Relaxed structures: Fm-3m ThSe(100) on Pnma MgB4(001)

4 cells of ThSe(100) on 3 of MgB4(001), with [011] along [010]; the film is strained by +4.5% and −2.1% in the plane and −0.1% along its normal. The learned potential PET-MAD placed the film on the substrate, for up to three pairs of terminations. DFT then relaxed up to 6 Å on each side of the interface, with the rest of the substrate held and the rest of the film rigid, and the same atoms of each slab alone.

The interface (144 B, 36 Mg, 16 Se and 16 Th atoms), relaxed in r2SCAN+rVV10:
212
Lattice="4.3772 0 0 0 16.4021 0 0 0 46.08" pbc="T T F"
B 2.485 3.407 6.646
B 4.073 3.407 6.638
B 2.485 8.875 6.646
B 4.073 8.874 6.638
B 2.485 14.342 6.646
B 4.073 14.342 6.638
Mg 3.288 0.262 6.927
Mg 3.288 5.729 6.927
Mg 3.288 11.196 6.927
B 1.09 4.269 7.103
B 1.09 9.736 7.103
B 1.09 15.204 7.103
B 1.089 2.529 7.176
B 1.089 7.996 7.176
B 1.089 13.464 7.176
B 1.09 1.495 8.535
B 1.09 6.962 8.535
B 1.09 12.43 8.535
B 1.091 5.174 8.596
B 1.091 10.641 8.596
B 1.091 16.109 8.596
Mg 3.295 2.933 8.78
Mg 3.295 8.401 8.78
Mg 3.295 13.868 8.78
B 2.442 0.696 9.226
B 4.118 0.695 9.227
B 2.442 6.164 9.226
B 4.118 6.162 9.227
B 2.442 11.631 9.226
B 4.118 11.63 9.227
B 0.257 4.727 10.168
B 1.931 4.728 10.168
B 0.257 10.194 10.168
B 1.931 10.195 10.168
B 0.257 15.662 10.168
B 1.931 15.662 10.168
Mg 1.101 2.452 10.716
Mg 1.101 7.92 10.716
Mg 1.101 13.387 10.716
B 3.281 0.293 10.802
B 3.281 5.76 10.802
B 3.281 11.227 10.802
B 3.282 3.953 10.86
B 3.282 9.42 10.86
B 3.282 14.887 10.86
B 3.283 1.206 12.288
B 3.283 3.02 12.322
B 3.283 6.674 12.288
B 3.283 8.487 12.322
B 3.283 12.141 12.288
B 3.283 13.954 12.322
Mg 1.094 5.224 12.389
Mg 1.094 10.691 12.389
Mg 1.094 16.159 12.389
B 0.254 2.004 12.951
B 1.934 2.004 12.951
B 0.254 7.471 12.951
B 1.934 7.471 12.951
B 0.254 12.938 12.951
B 1.934 12.938 12.951
B 2.443 3.464 13.878
B 4.123 3.464 13.878
B 2.443 8.931 13.878
B 4.123 8.931 13.878
B 2.443 14.399 13.878
B 4.123 14.399 13.878
Mg 3.283 0.244 14.44
Mg 3.283 5.711 14.44
Mg 3.283 11.178 14.44
B 1.094 2.448 14.507
B 1.094 4.261 14.541
B 1.094 7.915 14.507
B 1.094 9.728 14.541
B 1.094 13.383 14.507
B 1.094 15.196 14.541
B 1.094 1.527 15.984
B 1.094 5.181 16.019
B 1.094 6.995 15.984
B 1.094 10.649 16.019
B 1.094 12.462 15.984
B 1.094 16.116 16.019
Mg 3.283 2.977 16.085
Mg 3.283 8.445 16.085
Mg 3.283 13.912 16.085
B 2.443 0.73 16.647
B 4.123 0.73 16.647
B 2.443 6.197 16.647
B 4.123 6.197 16.647
B 2.443 11.665 16.647
B 4.123 11.665 16.647
B 0.254 4.737 17.575
B 1.934 4.737 17.575
B 0.254 10.205 17.575
B 1.934 10.205 17.575
B 0.254 15.672 17.575
B 1.934 15.672 17.575
Mg 1.094 2.49 18.137
Mg 1.094 7.957 18.137
Mg 1.094 13.425 18.137
B 3.283 0.286 18.203
B 3.283 3.94 18.237
B 3.283 5.753 18.203
B 3.283 9.408 18.237
B 3.283 11.221 18.203
B 3.283 14.875 18.237
B 3.283 1.206 19.681
B 3.283 3.02 19.715
B 3.283 6.674 19.681
B 3.283 8.487 19.715
B 3.283 12.141 19.681
B 3.283 13.954 19.715
Mg 1.094 5.224 19.782
Mg 1.094 10.691 19.782
Mg 1.094 16.159 19.782
B 0.254 2.004 20.344
B 1.934 2.004 20.344
B 0.254 7.471 20.344
B 1.934 7.471 20.344
B 0.254 12.938 20.344
B 1.934 12.938 20.344
B 2.443 3.464 21.271
B 4.123 3.464 21.271
B 2.443 8.931 21.271
B 4.123 8.931 21.271
B 2.443 14.399 21.271
B 4.123 14.399 21.271
Mg 3.283 0.244 21.833
Mg 3.283 5.711 21.833
Mg 3.283 11.178 21.833
B 1.094 2.448 21.9
B 1.094 4.261 21.934
B 1.094 7.915 21.9
B 1.094 9.728 21.934
B 1.094 13.383 21.9
B 1.094 15.196 21.934
B 1.095 1.543 23.331
B 1.096 5.19 23.388
B 1.096 7.01 23.389
B 1.096 12.416 23.409
B 1.095 16.159 23.368
Mg 3.284 2.992 23.452
B 1.096 10.601 23.487
Mg 3.285 13.869 23.454
Mg 3.287 8.465 23.56
B 2.443 0.769 23.994
B 4.125 0.769 23.994
B 2.444 6.188 24.027
B 4.126 6.188 24.027
B 2.444 11.619 24.126
B 4.126 11.619 24.127
B 0.262 4.718 24.932
B 1.932 4.717 24.93
B 0.26 15.749 24.914
B 1.932 15.749 24.914
B 0.257 10.189 25.119
B 1.939 10.188 25.12
Mg 1.094 2.475 25.422
Mg 1.096 13.611 25.413
B 3.285 5.684 25.533
B 3.285 14.935 25.511
B 3.285 0.307 25.555
B 3.286 3.919 25.582
Mg 1.098 7.927 25.63
B 3.286 11.22 25.756
B 3.287 9.392 25.872
B 3.289 6.431 27.045
B 3.287 14.124 27.006
B 3.288 1.202 27.053
B 3.288 2.996 27.063
Mg 1.1 11.149 27.159
Mg 1.121 4.791 27.296
B 3.288 8.185 27.325
B 3.287 12.335 27.261
Mg 1.11 16.143 27.299
B 0.287 2.096 27.552
B 1.912 2.097 27.553
B 0.292 13.391 27.594
B 1.905 13.392 27.596
B 0.292 7.159 27.661
B 1.909 7.161 27.663
Th 3.29 10.124 29.259
Th 3.293 2.054 29.725
Th 3.294 6.465 29.774
Th 3.292 13.955 29.761
Se 1.105 4.3 30.124
Se 1.104 16.15 30.099
Se 1.103 11.959 30.391
Se 1.103 8.447 30.458
Se 3.298 1.985 33.056
Th 1.109 4.011 33.127
Se 3.297 6.064 33.082
Se 3.297 14.307 33.054
Th 1.109 16.359 33.117
Se 3.297 10.187 33.202
Th 1.108 12.281 33.228
Th 1.109 8.088 33.253
Se 1.115 4.033 36.034
Se 1.115 8.133 36.034
Se 1.115 12.234 36.034
Se 1.115 16.334 36.034
Th 3.303 1.981 36.338
Th 3.303 6.082 36.338
Th 3.303 10.183 36.338
Th 3.303 14.283 36.338
Th 1.123 3.998 38.867
Th 1.123 8.098 38.867
Th 1.123 12.199 38.867
Th 1.123 16.299 38.867
Se 3.312 1.951 39.423
Se 3.312 6.052 39.423
Se 3.312 10.152 39.423
Se 3.312 14.253 39.423

The strained slab of Fm-3m ThSe(100) alone (16 Se and 16 Th atoms), relaxed in r2SCAN+rVV10:
32
Lattice="4.3772 0 0 0 16.4021 0 0 0 23.04" pbc="T T F"
Se 1.441 4.006 6.798
Se 1.441 8.107 6.795
Se 1.441 12.207 6.799
Se 1.441 16.308 6.795
Th 3.637 1.956 7.37
Th 3.636 6.058 7.37
Th 3.636 10.156 7.37
Th 3.637 14.259 7.37
Th 1.153 4.003 9.892
Th 1.154 8.104 9.89
Th 1.153 12.205 9.892
Th 1.153 16.305 9.89
Se 3.318 1.953 10.243
Se 3.318 6.054 10.244
Se 3.318 10.154 10.244
Se 3.318 14.255 10.244
Se 1.119 4.008 12.906
Se 1.119 8.109 12.906
Se 1.119 12.209 12.906
Se 1.119 16.31 12.906
Th 3.307 1.957 13.209
Th 3.307 6.057 13.209
Th 3.307 10.158 13.209
Th 3.307 14.258 13.209
Th 1.126 3.973 15.739
Th 1.126 8.074 15.739
Th 1.126 12.174 15.739
Th 1.126 16.275 15.739
Se 3.316 1.927 16.294
Se 3.316 6.027 16.294
Se 3.316 10.128 16.294
Se 3.316 14.228 16.294

The interface (144 B, 36 Mg, 16 Se and 16 Th atoms), relaxed in r2SCAN+rVV10:
212
Lattice="4.3772 0 0 0 16.4021 0 0 0 46.08" pbc="T T F"
Mg 1.083 5.264 6.737
Mg 1.083 10.732 6.737
Mg 1.083 16.199 6.737
B 3.279 1.112 6.816
B 3.279 6.579 6.816
B 3.279 12.047 6.816
B 3.281 2.817 7.028
B 3.281 8.285 7.028
B 3.281 13.752 7.028
B 0.272 1.961 7.396
B 1.909 1.961 7.395
B 0.272 7.429 7.396
B 1.909 7.428 7.395
B 0.272 12.896 7.396
B 1.909 12.896 7.395
B 2.429 3.457 8.347
B 4.131 3.457 8.347
B 2.429 8.924 8.347
B 4.131 8.925 8.347
B 2.429 14.391 8.347
B 4.131 14.392 8.347
Mg 3.282 0.227 8.918
Mg 3.282 5.694 8.918
Mg 3.282 11.162 8.918
B 1.091 2.44 9.007
B 1.091 4.262 9.004
B 1.091 7.908 9.007
B 1.091 9.729 9.004
B 1.091 13.375 9.007
B 1.091 15.197 9.004
B 1.091 1.515 10.458
B 1.092 5.162 10.496
B 1.091 6.982 10.458
B 1.092 10.629 10.496
B 1.091 12.45 10.458
B 1.092 16.096 10.496
Mg 3.286 2.982 10.574
Mg 3.286 8.45 10.574
Mg 3.286 13.917 10.574
B 2.442 0.724 11.127
B 4.119 0.723 11.127
B 2.442 6.191 11.127
B 4.119 6.191 11.127
B 2.442 11.659 11.127
B 4.119 11.658 11.127
B 0.254 4.737 12.059
B 1.934 4.737 12.059
B 0.254 10.205 12.059
B 1.934 10.205 12.059
B 0.254 15.672 12.059
B 1.934 15.672 12.059
Mg 1.094 2.49 12.621
Mg 1.094 7.957 12.621
Mg 1.094 13.425 12.621
B 3.283 0.286 12.687
B 3.283 3.94 12.721
B 3.283 5.753 12.687
B 3.283 9.408 12.721
B 3.283 11.221 12.687
B 3.283 14.875 12.721
B 3.283 1.206 14.165
B 3.283 3.02 14.199
B 3.283 6.674 14.165
B 3.283 8.487 14.199
B 3.283 12.141 14.165
B 3.283 13.954 14.199
Mg 1.094 5.224 14.266
Mg 1.094 10.691 14.266
Mg 1.094 16.159 14.266
B 0.254 2.004 14.828
B 1.934 2.004 14.828
B 0.254 7.471 14.828
B 1.934 7.471 14.828
B 0.254 12.938 14.828
B 1.934 12.938 14.828
B 2.443 3.464 15.755
B 4.123 3.464 15.755
B 2.443 8.931 15.755
B 4.123 8.931 15.755
B 2.443 14.399 15.755
B 4.123 14.399 15.755
Mg 3.283 0.244 16.317
Mg 3.283 5.711 16.317
Mg 3.283 11.178 16.317
B 1.094 2.448 16.384
B 1.094 4.261 16.418
B 1.094 7.915 16.384
B 1.094 9.728 16.418
B 1.094 13.383 16.384
B 1.094 15.196 16.418
B 1.094 1.527 17.862
B 1.094 5.181 17.896
B 1.094 6.995 17.862
B 1.094 10.649 17.896
B 1.094 12.462 17.862
B 1.094 16.116 17.896
Mg 3.283 2.977 17.962
Mg 3.283 8.445 17.962
Mg 3.283 13.912 17.962
B 2.443 0.73 18.524
B 4.123 0.73 18.524
B 2.443 6.197 18.524
B 4.123 6.197 18.524
B 2.443 11.665 18.524
B 4.123 11.665 18.524
B 0.254 4.737 19.452
B 1.934 4.737 19.452
B 0.254 10.205 19.452
B 1.934 10.205 19.452
B 0.254 15.672 19.452
B 1.934 15.672 19.452
Mg 1.094 2.49 20.014
Mg 1.094 7.957 20.014
Mg 1.094 13.425 20.014
B 3.283 0.286 20.08
B 3.283 3.94 20.115
B 3.283 5.753 20.08
B 3.283 9.408 20.115
B 3.283 11.221 20.08
B 3.283 14.875 20.115
B 3.283 1.206 21.558
B 3.283 3.02 21.593
B 3.283 6.674 21.558
B 3.283 8.487 21.593
B 3.283 12.141 21.558
B 3.283 13.954 21.593
Mg 1.094 5.224 21.659
Mg 1.094 10.691 21.659
Mg 1.094 16.159 21.659
B 0.254 2.004 22.221
B 1.934 2.004 22.221
B 0.254 7.471 22.221
B 1.934 7.471 22.221
B 0.254 12.938 22.221
B 1.934 12.938 22.221
B 2.444 3.46 23.15
B 4.123 3.46 23.15
B 2.444 8.923 23.152
B 4.122 8.923 23.152
B 2.444 14.383 23.155
B 4.122 14.383 23.154
Mg 3.283 0.208 23.712
Mg 3.282 5.721 23.742
Mg 3.283 11.176 23.732
B 1.095 2.441 23.776
B 1.095 4.262 23.822
B 1.095 7.911 23.784
B 1.095 9.731 23.806
B 1.095 13.373 23.775
B 1.095 15.186 23.812
B 1.096 1.518 25.244
B 1.096 12.474 25.245
Mg 3.285 2.927 25.348
B 1.096 5.204 25.295
B 1.096 7.024 25.282
B 1.096 10.662 25.273
B 1.096 16.099 25.288
Mg 3.286 8.485 25.406
Mg 3.29 13.903 25.415
B 2.443 0.698 25.888
B 4.126 0.698 25.888
B 2.442 6.21 25.932
B 4.127 6.21 25.931
B 2.442 11.653 25.911
B 4.127 11.653 25.911
B 0.266 4.738 26.893
B 1.926 4.738 26.895
B 0.267 10.242 26.888
B 1.926 10.241 26.886
B 0.27 15.692 26.923
B 1.924 15.693 26.924
B 3.285 0.309 27.407
Mg 1.1 2.429 27.444
B 3.284 3.89 27.405
B 3.285 5.713 27.417
Mg 1.103 13.385 27.427
Mg 1.099 8.019 27.458
B 3.284 9.434 27.549
B 3.284 11.271 27.487
B 3.286 14.885 27.566
Th 3.29 4.617 29.83
Th 3.291 0.134 29.919
Se 1.1 6.667 29.967
Th 3.29 12.63 29.983
Se 1.101 2.364 30.055
Se 1.1 10.643 30.1
Se 1.1 14.6 30.125
Th 3.288 8.661 30.189
Th 1.125 2.424 33.018
Th 1.129 6.517 32.96
Th 1.126 10.598 33.027
Th 1.125 14.712 33.029
Se 3.315 0.376 33.13
Se 3.316 4.457 33.079
Se 3.315 12.663 33.144
Se 3.317 8.546 33.244
Se 1.134 2.405 35.923
Se 1.134 6.505 35.923
Se 1.134 10.606 35.923
Se 1.134 14.706 35.923
Th 3.321 0.353 36.226
Th 3.321 4.454 36.226
Th 3.321 8.554 36.226
Th 3.321 12.655 36.226
Th 1.141 2.369 38.756
Th 1.141 6.47 38.756
Th 1.141 10.571 38.756
Th 1.141 14.671 38.756
Se 3.33 0.323 39.311
Se 3.33 4.423 39.311
Se 3.33 8.524 39.311
Se 3.33 12.625 39.311
